Relaxed structures from a DFT study of an adlayer of atomic Ni on Ni(111)

They can include metastable forms and reference structures, such as a clean host or a free molecule. Learned potentials proposed many of the starting structures, and made any amorphous part.

A slab (Ni72, net moment 45.2 μB), relaxed in rev-vdW-DF2 with the first 32 atoms held:
72
Lattice="9.8909 0 0 -4.9455 8.5658 0 0 0 20" pbc="T T F"
Ni 0 0 6
Ni 2.473 0 6
Ni 4.946 0 6
Ni 7.418 0 6
Ni -1.236 2.141 6
Ni 1.236 2.141 6
Ni 3.709 2.141 6
Ni 6.182 2.141 6
Ni -2.473 4.283 6
Ni 0 4.283 6
Ni 2.473 4.283 6
Ni 4.946 4.283 6
Ni -3.709 6.424 6
Ni -1.236 6.424 6
Ni 1.236 6.424 6
Ni 3.709 6.424 6
Ni 0 1.428 8.019
Ni 2.473 1.428 8.019
Ni 4.946 1.428 8.019
Ni 7.418 1.428 8.019
Ni -1.236 3.569 8.019
Ni 1.236 3.569 8.019
Ni 3.709 3.569 8.019
Ni 6.182 3.569 8.019
Ni -2.473 5.71 8.019
Ni 0 5.71 8.019
Ni 2.473 5.71 8.019
Ni 4.946 5.71 8.019
Ni -3.709 7.852 8.019
Ni -1.236 7.852 8.019
Ni 1.236 7.852 8.019
Ni 3.709 7.852 8.019
Ni 1.248 0.711 10.04
Ni 6.183 0.707 10.02
Ni 8.665 0.712 10.03
Ni 4.946 2.848 10.02
Ni 0.011 2.853 10.04
Ni 7.429 2.854 10.03
Ni -1.225 4.994 10.04
Ni 3.71 4.99 10.02
Ni 6.193 4.995 10.03
Ni -2.461 7.135 10.04
Ni 2.474 7.131 10.02
Ni 4.956 7.137 10.03
Ni 3.718 0.71 10.051
Ni 2.481 2.852 10.051
Ni 1.245 4.993 10.051
Ni 0.009 7.135 10.051
Ni 6.178 2.129 12.003
Ni 4.941 4.27 12.003
Ni 3.705 6.412 12.003
Ni 2.469 8.553 12.003
Ni 0.046 0.016 12.056
Ni 1.247 2.136 12.062
Ni 3.682 2.116 12.084
Ni -1.19 2.157 12.056
Ni -2.427 4.299 12.056
Ni 0.011 4.278 12.062
Ni 2.446 4.258 12.084
Ni -3.663 6.44 12.056
Ni -1.225 6.419 12.062
Ni 1.21 6.399 12.084
Ni -0.027 8.541 12.084
Ni -2.462 8.561 12.062
Ni 6.214 0.723 13.969
Ni 8.613 0.678 13.957
Ni 7.377 2.82 13.957
Ni 4.978 2.864 13.969
Ni 3.742 5.006 13.969
Ni 6.14 4.961 13.957
Ni 2.505 7.147 13.969
Ni 4.904 7.103 13.957

A slab (Ni72, net moment 45.8 μB), relaxed in rev-vdW-DF2 with the first 32 atoms held:
72
Lattice="9.8909 0 0 -4.9455 8.5658 0 0 0 20" pbc="T T F"
Ni 0 0 6
Ni 2.473 0 6
Ni 4.946 0 6
Ni 7.418 0 6
Ni -1.236 2.141 6
Ni 1.236 2.141 6
Ni 3.709 2.141 6
Ni 6.182 2.141 6
Ni -2.473 4.283 6
Ni 0 4.283 6
Ni 2.473 4.283 6
Ni 4.946 4.283 6
Ni -3.709 6.424 6
Ni -1.236 6.424 6
Ni 1.236 6.424 6
Ni 3.709 6.424 6
Ni 0 1.428 8.019
Ni 2.473 1.428 8.019
Ni 4.946 1.428 8.019
Ni 7.418 1.428 8.019
Ni -1.236 3.569 8.019
Ni 1.236 3.569 8.019
Ni 3.709 3.569 8.019
Ni 6.182 3.569 8.019
Ni -2.473 5.71 8.019
Ni 0 5.71 8.019
Ni 2.473 5.71 8.019
Ni 4.946 5.71 8.019
Ni -3.709 7.852 8.019
Ni -1.236 7.852 8.019
Ni 1.236 7.852 8.019
Ni 3.709 7.852 8.019
Ni 3.717 0.706 10.04
Ni 6.186 0.703 10.019
Ni 8.665 0.711 10.043
Ni 4.948 2.85 10.027
Ni 0.009 2.854 10.046
Ni 2.478 2.854 10.038
Ni 7.427 2.851 10.036
Ni -1.228 4.994 10.04
Ni 1.24 4.993 10.035
Ni 3.711 4.995 10.025
Ni 6.19 4.992 10.033
Ni -2.462 7.135 10.042
Ni 0.005 7.13 10.036
Ni 2.478 7.135 10.024
Ni 4.955 7.134 10.047
Ni 1.246 0.708 10.05
Ni 6.19 2.124 12.002
Ni 4.946 4.28 12.005
Ni 3.721 6.454 12.044
Ni 2.52 8.555 12.037
Ni 0.022 0.009 12.07
Ni -1.192 2.139 12.069
Ni 1.241 2.135 12.061
Ni 3.672 2.111 12.053
Ni -2.423 4.256 12.055
Ni 0.01 4.275 12.066
Ni 2.442 4.262 12.063
Ni -1.222 6.418 12.089
Ni 1.222 6.405 12.055
Ni -3.691 6.461 12.055
Ni -0.023 8.532 12.062
Ni -2.465 8.559 12.078
Ni 7.36 1.458 13.942
Ni -2.554 5.636 13.933
Ni 2.543 5.753 13.94
Ni 1.338 7.884 13.934
Ni 4.971 1.442 13.961
Ni 6.168 3.538 13.987
Ni 3.745 3.58 13.959
Ni 4.946 5.646 13.963

A slab (Ni72, net moment 45.8 μB), relaxed in rev-vdW-DF2 with the first 32 atoms held:
72
Lattice="9.8909 0 0 -4.9455 8.5658 0 0 0 20" pbc="T T F"
Ni 0 0 6
Ni 2.473 0 6
Ni 4.946 0 6
Ni 7.418 0 6
Ni -1.236 2.141 6
Ni 1.236 2.141 6
Ni 3.709 2.141 6
Ni 6.182 2.141 6
Ni -2.473 4.283 6
Ni 0 4.283 6
Ni 2.473 4.283 6
Ni 4.946 4.283 6
Ni -3.709 6.424 6
Ni -1.236 6.424 6
Ni 1.236 6.424 6
Ni 3.709 6.424 6
Ni 0 1.428 8.019
Ni 2.473 1.428 8.019
Ni 4.946 1.428 8.019
Ni 7.418 1.428 8.019
Ni -1.236 3.569 8.019
Ni 1.236 3.569 8.019
Ni 3.709 3.569 8.019
Ni 6.182 3.569 8.019
Ni -2.473 5.71 8.019
Ni 0 5.71 8.019
Ni 2.473 5.71 8.019
Ni 4.946 5.71 8.019
Ni -3.709 7.852 8.019
Ni -1.236 7.852 8.019
Ni 1.236 7.852 8.019
Ni 3.709 7.852 8.019
Ni 3.715 0.706 10.04
Ni 6.186 0.706 10.021
Ni 8.666 0.711 10.047
Ni 2.475 2.848 10.036
Ni 4.949 2.85 10.021
Ni 7.43 2.851 10.041
Ni -1.223 4.994 10.037
Ni 1.24 4.993 10.04
Ni 3.713 4.991 10.022
Ni 6.192 4.994 10.029
Ni -2.46 7.137 10.036
Ni 0.009 7.135 10.044
Ni 2.474 7.135 10.021
Ni 4.956 7.137 10.041
Ni 1.242 0.705 10.058
Ni 0.003 2.85 10.059
Ni 6.194 2.128 12.008
Ni -2.413 4.269 12.047
Ni 4.967 4.283 12.005
Ni 3.714 6.425 12.007
Ni -3.681 6.464 12.045
Ni 2.45 8.542 12.031
Ni 0.02 0.011 12.102
Ni -1.206 2.135 12.101
Ni 1.239 2.13 12.06
Ni 3.676 2.115 12.051
Ni 0.013 4.281 12.076
Ni 2.443 4.251 12.051
Ni -1.212 6.427 12.075
Ni 1.223 6.413 12.073
Ni -0.008 8.542 12.075
Ni -2.457 8.559 12.078
Ni 4.98 1.505 13.95
Ni -2.549 5.657 13.929
Ni 2.566 5.687 13.949
Ni 7.364 1.339 13.953
Ni 3.798 3.61 13.952
Ni 6.22 3.554 13.981
Ni 4.96 5.735 13.98
Ni 3.613 7.834 13.953

A slab (Ni74, net moment 47 μB), relaxed in rev-vdW-DF2 with the first 32 atoms held:
74
Lattice="9.8909 0 0 -4.9455 8.5658 0 0 0 20" pbc="T T F"
Ni 0 0 6
Ni 2.473 0 6
Ni 4.946 0 6
Ni 7.418 0 6
Ni -1.236 2.141 6
Ni 1.236 2.141 6
Ni 3.709 2.141 6
Ni 6.182 2.141 6
Ni -2.473 4.283 6
Ni 0 4.283 6
Ni 2.473 4.283 6
Ni 4.946 4.283 6
Ni -3.709 6.424 6
Ni -1.236 6.424 6
Ni 1.236 6.424 6
Ni 3.709 6.424 6
Ni 0 1.428 8.019
Ni 2.473 1.428 8.019
Ni 4.946 1.428 8.019
Ni 7.418 1.428 8.019
Ni -1.236 3.569 8.019
Ni 1.236 3.569 8.019
Ni 3.709 3.569 8.019
Ni 6.182 3.569 8.019
Ni -2.473 5.71 8.019
Ni 0 5.71 8.019
Ni 2.473 5.71 8.019
Ni 4.946 5.71 8.019
Ni -3.709 7.852 8.019
Ni -1.236 7.852 8.019
Ni 1.236 7.852 8.019
Ni 3.709 7.852 8.019
Ni 1.245 0.713 10.023
Ni 3.717 0.712 10.022
Ni 6.191 0.713 10.029
Ni 8.662 0.711 10.029
Ni 0.007 2.854 10.04
Ni 2.478 2.853 10.028
Ni 4.957 2.855 10.033
Ni 7.428 2.853 10.038
Ni -1.228 4.995 10.048
Ni 1.244 4.993 10.04
Ni 3.722 4.99 10.037
Ni -2.463 7.126 10.04
Ni 0.009 7.128 10.046
Ni 2.482 7.128 10.043
Ni 4.955 7.129 10.046
Ni 6.188 4.991 10.052
Ni 3.722 2.154 12.024
Ni -2.462 8.549 12.013
Ni 2.487 8.549 12.022
Ni -4.932 8.553 12.021
Ni 0.02 8.554 12.023
Ni -1.23 2.177 12.067
Ni 1.233 2.171 12.059
Ni 6.206 2.175 12.062
Ni -2.459 4.285 12.059
Ni -0.003 4.281 12.066
Ni 2.455 4.278 12.055
Ni 4.976 4.279 12.095
Ni -3.683 6.391 12.091
Ni -1.232 6.396 12.103
Ni 1.218 6.389 12.08
Ni 3.76 6.385 12.066
Ni 7.423 1.348 13.973
Ni -0.002 1.37 13.976
Ni 2.483 1.438 13.994
Ni 4.958 1.446 13.992
Ni 3.628 3.555 13.965
Ni 2.55 5.743 13.963
Ni 3.729 7.839 14.004
Ni -3.677 7.908 13.98
Ni -1.219 7.937 13.978
Ni 1.237 7.852 14.005

A slab (Ni74, net moment 47.1 μB), relaxed in rev-vdW-DF2 with the first 32 atoms held:
74
Lattice="9.8909 0 0 -4.9455 8.5658 0 0 0 20" pbc="T T F"
Ni 0 0 6
Ni 2.473 0 6
Ni 4.946 0 6
Ni 7.418 0 6
Ni -1.236 2.141 6
Ni 1.236 2.141 6
Ni 3.709 2.141 6
Ni 6.182 2.141 6
Ni -2.473 4.283 6
Ni 0 4.283 6
Ni 2.473 4.283 6
Ni 4.946 4.283 6
Ni -3.709 6.424 6
Ni -1.236 6.424 6
Ni 1.236 6.424 6
Ni 3.709 6.424 6
Ni 0 1.428 8.019
Ni 2.473 1.428 8.019
Ni 4.946 1.428 8.019
Ni 7.418 1.428 8.019
Ni -1.236 3.569 8.019
Ni 1.236 3.569 8.019
Ni 3.709 3.569 8.019
Ni 6.182 3.569 8.019
Ni -2.473 5.71 8.019
Ni 0 5.71 8.019
Ni 2.473 5.71 8.019
Ni 4.946 5.71 8.019
Ni -3.709 7.852 8.019
Ni -1.236 7.852 8.019
Ni 1.236 7.852 8.019
Ni 3.709 7.852 8.019
Ni 1.245 0.711 10.043
Ni 3.715 0.71 10.03
Ni 6.19 0.711 10.029
Ni 8.66 0.71 10.044
Ni 2.48 2.849 10.043
Ni 4.952 2.846 10.027
Ni 7.426 2.849 10.042
Ni -1.227 4.993 10.042
Ni 1.242 4.993 10.044
Ni 3.714 4.992 10.036
Ni 6.191 4.992 10.036
Ni -2.462 7.137 10.027
Ni 0.006 7.133 10.029
Ni 2.474 7.138 10.027
Ni 4.952 7.136 10.036
Ni 0.007 2.851 10.051
Ni 4.956 4.266 12.021
Ni -3.689 6.424 12.021
Ni 3.71 6.424 12.02
Ni 0.01 8.56 12.03
Ni 0.011 0.041 12.065
Ni 2.476 0.025 12.066
Ni 7.436 0.025 12.064
Ni -1.217 2.14 12.074
Ni 1.239 2.14 12.076
Ni 3.689 2.126 12.066
Ni 6.225 2.128 12.064
Ni -2.42 4.253 12.064
Ni 0.011 4.267 12.075
Ni 2.442 4.253 12.065
Ni -1.203 6.394 12.064
Ni 1.224 6.396 12.064
Ni 4.962 1.423 13.969
Ni 3.757 3.59 13.977
Ni 6.148 3.591 13.975
Ni -2.509 5.729 13.975
Ni 2.525 5.727 13.976
Ni 4.954 5.706 14.032
Ni -3.704 7.8 13.977
Ni -1.224 7.841 13.969
Ni 1.247 7.845 13.97
Ni 3.721 7.798 13.976

A slab (Ni74, net moment 47.1 μB), relaxed in rev-vdW-DF2 with the first 32 atoms held:
74
Lattice="9.8909 0 0 -4.9455 8.5658 0 0 0 20" pbc="T T F"
Ni 0 0 6
Ni 2.473 0 6
Ni 4.946 0 6
Ni 7.418 0 6
Ni -1.236 2.141 6
Ni 1.236 2.141 6
Ni 3.709 2.141 6
Ni 6.182 2.141 6
Ni -2.473 4.283 6
Ni 0 4.283 6
Ni 2.473 4.283 6
Ni 4.946 4.283 6
Ni -3.709 6.424 6
Ni -1.236 6.424 6
Ni 1.236 6.424 6
Ni 3.709 6.424 6
Ni 0 1.428 8.019
Ni 2.473 1.428 8.019
Ni 4.946 1.428 8.019
Ni 7.418 1.428 8.019
Ni -1.236 3.569 8.019
Ni 1.236 3.569 8.019
Ni 3.709 3.569 8.019
Ni 6.182 3.569 8.019
Ni -2.473 5.71 8.019
Ni 0 5.71 8.019
Ni 2.473 5.71 8.019
Ni 4.946 5.71 8.019
Ni -3.709 7.852 8.019
Ni -1.236 7.852 8.019
Ni 1.236 7.852 8.019
Ni 3.709 7.852 8.019
Ni 1.25 0.709 10.049
Ni 3.713 0.707 10.039
Ni 6.183 0.707 10.018
Ni 8.665 0.712 10.037
Ni 2.477 2.848 10.039
Ni 4.948 2.847 10.021
Ni 7.431 2.85 10.037
Ni -1.225 4.996 10.049
Ni 1.241 4.989 10.039
Ni 3.713 4.991 10.027
Ni 6.193 4.991 10.035
Ni -2.456 7.138 10.039
Ni 0.004 7.131 10.039
Ni 2.474 7.132 10.021
Ni 4.953 7.136 10.035
Ni 0.01 2.851 10.055
Ni 6.197 2.135 12.01
Ni 4.954 4.269 12.016
Ni -3.685 6.425 12.019
Ni 3.713 6.418 12.015
Ni 2.486 8.562 12.01
Ni 0.017 0.041 12.061
Ni 2.492 0.002 12.111
Ni -1.199 2.149 12.087
Ni 1.247 2.136 12.082
Ni 3.681 2.115 12.058
Ni -2.414 4.256 12.062
Ni 0.013 4.273 12.08
Ni 2.445 4.253 12.064
Ni -1.213 6.418 12.108
Ni 1.211 6.393 12.059
Ni -0.025 8.538 12.054
Ni 4.987 1.447 13.963
Ni 7.388 1.397 13.977
Ni 6.193 3.545 13.993
Ni 3.764 3.591 13.967
Ni -2.558 5.678 13.966
Ni 2.53 5.729 13.967
Ni 4.937 5.692 14.021
Ni -3.773 7.777 13.966
Ni 1.285 7.86 13.963
Ni 3.704 7.853 13.993

A slab (Ni74, net moment 47.1 μB), relaxed in rev-vdW-DF2 with the first 32 atoms held:
74
Lattice="9.8909 0 0 -4.9455 8.5658 0 0 0 20" pbc="T T F"
Ni 0 0 6
Ni 2.473 0 6
Ni 4.946 0 6
Ni 7.418 0 6
Ni -1.236 2.141 6
Ni 1.236 2.141 6
Ni 3.709 2.141 6
Ni 6.182 2.141 6
Ni -2.473 4.283 6
Ni 0 4.283 6
Ni 2.473 4.283 6
Ni 4.946 4.283 6
Ni -3.709 6.424 6
Ni -1.236 6.424 6
Ni 1.236 6.424 6
Ni 3.709 6.424 6
Ni 0 1.428 8.019
Ni 2.473 1.428 8.019
Ni 4.946 1.428 8.019
Ni 7.418 1.428 8.019
Ni -1.236 3.569 8.019
Ni 1.236 3.569 8.019
Ni 3.709 3.569 8.019
Ni 6.182 3.569 8.019
Ni -2.473 5.71 8.019
Ni 0 5.71 8.019
Ni 2.473 5.71 8.019
Ni 4.946 5.71 8.019
Ni -3.709 7.852 8.019
Ni -1.236 7.852 8.019
Ni 1.236 7.852 8.019
Ni 3.709 7.852 8.019
Ni 1.245 0.713 10.029
Ni 3.714 0.713 10.025
Ni 6.187 0.713 10.024
Ni 8.661 0.711 10.029
Ni 2.478 2.847 10.043
Ni 0.01 2.852 10.048
Ni 4.953 2.85 10.03
Ni 7.428 2.854 10.044
Ni 1.246 4.987 10.047
Ni 3.716 4.985 10.026
Ni 6.193 4.993 10.044
Ni -2.458 7.133 10.039
Ni 0.008 7.13 10.039
Ni 2.478 7.13 10.036
Ni 4.956 7.13 10.036
Ni -1.224 4.995 10.06
Ni 2.474 0.019 12.043
Ni 4.997 4.271 12.05
Ni 3.72 6.398 12.017
Ni -4.932 8.559 12.02
Ni 0.001 8.558 12.025
Ni 2.475 8.553 12.019
Ni 1.244 2.147 12.094
Ni 3.702 2.137 12.062
Ni -1.228 2.175 12.068
Ni 6.2 2.17 12.057
Ni 2.458 4.25 12.08
Ni -2.445 4.282 12.071
Ni 0.01 4.272 12.084
Ni -3.649 6.399 12.06
Ni -1.22 6.406 12.109
Ni 1.215 6.385 12.067
Ni -0.051 1.328 13.964
Ni 7.408 1.336 13.976
Ni 4.968 1.438 13.98
Ni 3.826 3.603 13.956
Ni 2.522 5.729 13.981
Ni 4.934 5.753 13.977
Ni -3.688 7.849 13.977
Ni 1.21 7.832 13.997
Ni 3.701 7.822 14.028
Ni -1.274 7.973 13.968

A slab (Ni76, net moment 48.2 μB), relaxed in rev-vdW-DF2 with the first 32 atoms held:
76
Lattice="9.8909 0 0 -4.9455 8.5658 0 0 0 20" pbc="T T F"
Ni 0 0 6
Ni 2.473 0 6
Ni 4.946 0 6
Ni 7.418 0 6
Ni -1.236 2.141 6
Ni 1.236 2.141 6
Ni 3.709 2.141 6
Ni 6.182 2.141 6
Ni -2.473 4.283 6
Ni 0 4.283 6
Ni 2.473 4.283 6
Ni 4.946 4.283 6
Ni -3.709 6.424 6
Ni -1.236 6.424 6
Ni 1.236 6.424 6
Ni 3.709 6.424 6
Ni 0 1.428 8.019
Ni 2.473 1.428 8.019
Ni 4.946 1.428 8.019
Ni 7.418 1.428 8.019
Ni -1.236 3.569 8.019
Ni 1.236 3.569 8.019
Ni 3.709 3.569 8.019
Ni 6.182 3.569 8.019
Ni -2.473 5.71 8.019
Ni 0 5.71 8.019
Ni 2.473 5.71 8.019
Ni 4.946 5.71 8.019
Ni -3.709 7.852 8.019
Ni -1.236 7.852 8.019
Ni 1.236 7.852 8.019
Ni 3.709 7.852 8.019
Ni 1.245 0.709 10.024
Ni 3.717 0.709 10.026
Ni 6.191 0.713 10.035
Ni 8.664 0.713 10.029
Ni 0.005 2.853 10.035
Ni 2.481 2.85 10.024
Ni 4.959 2.855 10.037
Ni 7.426 2.853 10.045
Ni -1.23 4.991 10.045
Ni 1.242 4.989 10.029
Ni 3.724 4.992 10.04
Ni -2.466 7.127 10.037
Ni 0.006 7.131 10.035
Ni 2.486 7.13 10.044
Ni 4.957 7.128 10.04
Ni 6.191 4.991 10.051
Ni 1.237 2.142 12.032
Ni 3.735 2.139 12.028
Ni 2.492 4.283 12.029
Ni 1.251 6.411 12.029
Ni -4.936 8.549 12.029
Ni -2.458 8.544 12.028
Ni 0.019 8.555 12.031
Ni 2.492 8.56 12.029
Ni -1.236 2.169 12.075
Ni 6.2 2.174 12.081
Ni -2.469 4.281 12.075
Ni -0.024 4.269 12.075
Ni 4.981 4.283 12.095
Ni -3.692 6.394 12.095
Ni -1.256 6.392 12.081
Ni 3.765 6.392 12.086
Ni 0.012 1.424 14.005
Ni 2.48 1.424 14.028
Ni 4.945 1.408 14.005
Ni 7.422 1.354 13.993
Ni 3.665 3.526 13.989
Ni 1.245 3.561 14.005
Ni 0.066 5.744 13.993
Ni 2.485 5.695 14.011
Ni 1.259 7.839 14.033
Ni 3.729 7.849 14.011
Ni -3.694 7.912 13.989
Ni -1.219 7.863 14.005

A slab (Ni76, net moment 48.4 μB), relaxed in rev-vdW-DF2 with the first 32 atoms held:
76
Lattice="9.8909 0 0 -4.9455 8.5658 0 0 0 20" pbc="T T F"
Ni 0 0 6
Ni 2.473 0 6
Ni 4.946 0 6
Ni 7.418 0 6
Ni -1.236 2.141 6
Ni 1.236 2.141 6
Ni 3.709 2.141 6
Ni 6.182 2.141 6
Ni -2.473 4.283 6
Ni 0 4.283 6
Ni 2.473 4.283 6
Ni 4.946 4.283 6
Ni -3.709 6.424 6
Ni -1.236 6.424 6
Ni 1.236 6.424 6
Ni 3.709 6.424 6
Ni 0 1.428 8.019
Ni 2.473 1.428 8.019
Ni 4.946 1.428 8.019
Ni 7.418 1.428 8.019
Ni -1.236 3.569 8.019
Ni 1.236 3.569 8.019
Ni 3.709 3.569 8.019
Ni 6.182 3.569 8.019
Ni -2.473 5.71 8.019
Ni 0 5.71 8.019
Ni 2.473 5.71 8.019
Ni 4.946 5.71 8.019
Ni -3.709 7.852 8.019
Ni -1.236 7.852 8.019
Ni 1.236 7.852 8.019
Ni 3.709 7.852 8.019
Ni 1.252 0.711 10.035
Ni 3.718 0.705 10.034
Ni 6.186 0.707 10.026
Ni 8.664 0.712 10.035
Ni 4.953 2.848 10.025
Ni 2.48 2.851 10.035
Ni 7.431 2.851 10.038
Ni 1.242 4.99 10.047
Ni 3.715 4.99 10.029
Ni 6.194 4.988 10.029
Ni -2.457 7.134 10.04
Ni 0.006 7.13 10.046
Ni 2.476 7.133 10.029
Ni 4.955 7.133 10.038
Ni 0.012 2.853 10.052
Ni -1.224 4.993 10.052
Ni 0.024 0.004 12.026
Ni 3.712 2.124 12.038
Ni 6.204 2.133 12.03
Ni 4.955 4.274 12.026
Ni -3.684 6.411 12.028
Ni 3.713 6.414 12.028
Ni 2.488 8.561 12.025
Ni -1.209 2.169 12.076
Ni 1.247 2.165 12.079
Ni -2.425 4.263 12.075
Ni 0.013 4.282 12.096
Ni 2.453 4.267 12.074
Ni -1.209 6.409 12.108
Ni 1.217 6.398 12.077
Ni -2.432 8.536 12.081
Ni -0.005 8.534 12.069
Ni 0.022 1.357 13.995
Ni 2.485 1.405 13.987
Ni 4.96 1.428 14.006
Ni 7.427 1.433 14.008
Ni 3.723 3.548 14.004
Ni 6.165 3.55 14.008
Ni -2.559 5.695 13.983
Ni 2.532 5.731 13.989
Ni 4.936 5.692 14.031
Ni -3.72 7.83 14.01
Ni 1.309 7.883 13.984
Ni 3.729 7.85 14.036

A slab (Ni76, net moment 48.4 μB), relaxed in rev-vdW-DF2 with the first 32 atoms held:
76
Lattice="9.8909 0 0 -4.9455 8.5658 0 0 0 20" pbc="T T F"
Ni 0 0 6
Ni 2.473 0 6
Ni 4.946 0 6
Ni 7.418 0 6
Ni -1.236 2.141 6
Ni 1.236 2.141 6
Ni 3.709 2.141 6
Ni 6.182 2.141 6
Ni -2.473 4.283 6
Ni 0 4.283 6
Ni 2.473 4.283 6
Ni 4.946 4.283 6
Ni -3.709 6.424 6
Ni -1.236 6.424 6
Ni 1.236 6.424 6
Ni 3.709 6.424 6
Ni 0 1.428 8.019
Ni 2.473 1.428 8.019
Ni 4.946 1.428 8.019
Ni 7.418 1.428 8.019
Ni -1.236 3.569 8.019
Ni 1.236 3.569 8.019
Ni 3.709 3.569 8.019
Ni 6.182 3.569 8.019
Ni -2.473 5.71 8.019
Ni 0 5.71 8.019
Ni 2.473 5.71 8.019
Ni 4.946 5.71 8.019
Ni -3.709 7.852 8.019
Ni -1.236 7.852 8.019
Ni 1.236 7.852 8.019
Ni 3.709 7.852 8.019
Ni 3.714 0.705 10.043
Ni 6.185 0.706 10.023
Ni 8.664 0.709 10.03
Ni 2.478 2.847 10.043
Ni 4.949 2.848 10.023
Ni 7.428 2.85 10.03
Ni 1.242 4.989 10.043
Ni 3.712 4.989 10.023
Ni 6.191 4.992 10.03
Ni 0.005 7.13 10.043
Ni 2.476 7.131 10.023
Ni 4.955 7.133 10.03
Ni 1.256 0.714 10.052
Ni 0.02 2.856 10.052
Ni -1.217 4.997 10.052
Ni -2.453 7.139 10.052
Ni 0.028 0 12.028
Ni -1.209 2.141 12.028
Ni 6.185 2.127 12.021
Ni -2.445 4.283 12.028
Ni 4.949 4.268 12.021
Ni -3.682 6.424 12.028
Ni 3.712 6.41 12.021
Ni 2.476 8.551 12.021
Ni 2.502 0 12.131
Ni 1.266 2.142 12.131
Ni 3.688 2.112 12.062
Ni 0.03 4.283 12.13
Ni 2.452 4.254 12.062
Ni -1.207 6.424 12.131
Ni 1.215 6.396 12.063
Ni -0.021 8.537 12.063
Ni -0.064 1.376 13.998
Ni 4.989 1.439 13.975
Ni 7.413 1.412 14.031
Ni -1.301 3.52 13.997
Ni 3.752 3.58 13.975
Ni 6.177 3.552 14.031
Ni -2.538 5.661 13.998
Ni 2.516 5.721 13.975
Ni 4.939 5.693 14.031
Ni -3.774 7.801 13.998
Ni 3.703 7.835 14.031
Ni 1.28 7.864 13.975

A slab (Ni76, net moment 47.7 μB), relaxed in rev-vdW-DF2 with the first 32 atoms held:
76
Lattice="9.8909 0 0 -4.9455 8.5658 0 0 0 20" pbc="T T F"
Ni 0 0 6
Ni 2.473 0 6
Ni 4.946 0 6
Ni 7.418 0 6
Ni -1.236 2.141 6
Ni 1.236 2.141 6
Ni 3.709 2.141 6
Ni 6.182 2.141 6
Ni -2.473 4.283 6
Ni 0 4.283 6
Ni 2.473 4.283 6
Ni 4.946 4.283 6
Ni -3.709 6.424 6
Ni -1.236 6.424 6
Ni 1.236 6.424 6
Ni 3.709 6.424 6
Ni 0 1.428 8.019
Ni 2.473 1.428 8.019
Ni 4.946 1.428 8.019
Ni 7.418 1.428 8.019
Ni -1.236 3.569 8.019
Ni 1.236 3.569 8.019
Ni 3.709 3.569 8.019
Ni 6.182 3.569 8.019
Ni -2.473 5.71 8.019
Ni 0 5.71 8.019
Ni 2.473 5.71 8.019
Ni 4.946 5.71 8.019
Ni -3.709 7.852 8.019
Ni -1.236 7.852 8.019
Ni 1.236 7.852 8.019
Ni 3.709 7.852 8.019
Ni 1.247 0.702 10.036
Ni 3.715 0.707 10.029
Ni 6.191 0.708 10.03
Ni 8.668 0.706 10.031
Ni 0.008 2.856 10.028
Ni 2.48 2.851 10.021
Ni 4.954 2.854 10.029
Ni 7.428 2.855 10.031
Ni 1.24 4.989 10.028
Ni 3.724 4.994 10.036
Ni 0.005 7.13 10.031
Ni 2.486 7.13 10.031
Ni 4.959 7.13 10.047
Ni -1.232 4.994 10.055
Ni 6.194 4.993 10.053
Ni -2.463 7.129 10.053
Ni -1.218 2.142 12.031
Ni 1.245 2.131 12.024
Ni 3.714 2.139 12.028
Ni 6.193 2.148 12.032
Ni 2.487 4.281 12.024
Ni 1.245 6.409 12.031
Ni 0 8.553 12.032
Ni 2.496 8.552 12.039
Ni -2.462 4.299 12.099
Ni -0.023 4.296 12.081
Ni 4.991 4.298 12.083
Ni -3.687 6.412 12.083
Ni -1.245 6.407 12.099
Ni 3.758 6.422 12.078
Ni -4.919 8.524 12.078
Ni -2.463 8.519 12.083
Ni 3.735 0.72 14.012
Ni 6.201 0.703 14.04
Ni 8.672 0.701 14.014
Ni 1.258 0.777 13.997
Ni 0.005 2.846 14.015
Ni 4.953 2.83 14.012
Ni 7.43 2.779 13.997
Ni 2.476 2.854 14.038
Ni 3.666 4.947 13.997
Ni 1.248 4.997 14.016
Ni 2.493 7.13 14.014
Ni 0.073 7.167 13.997
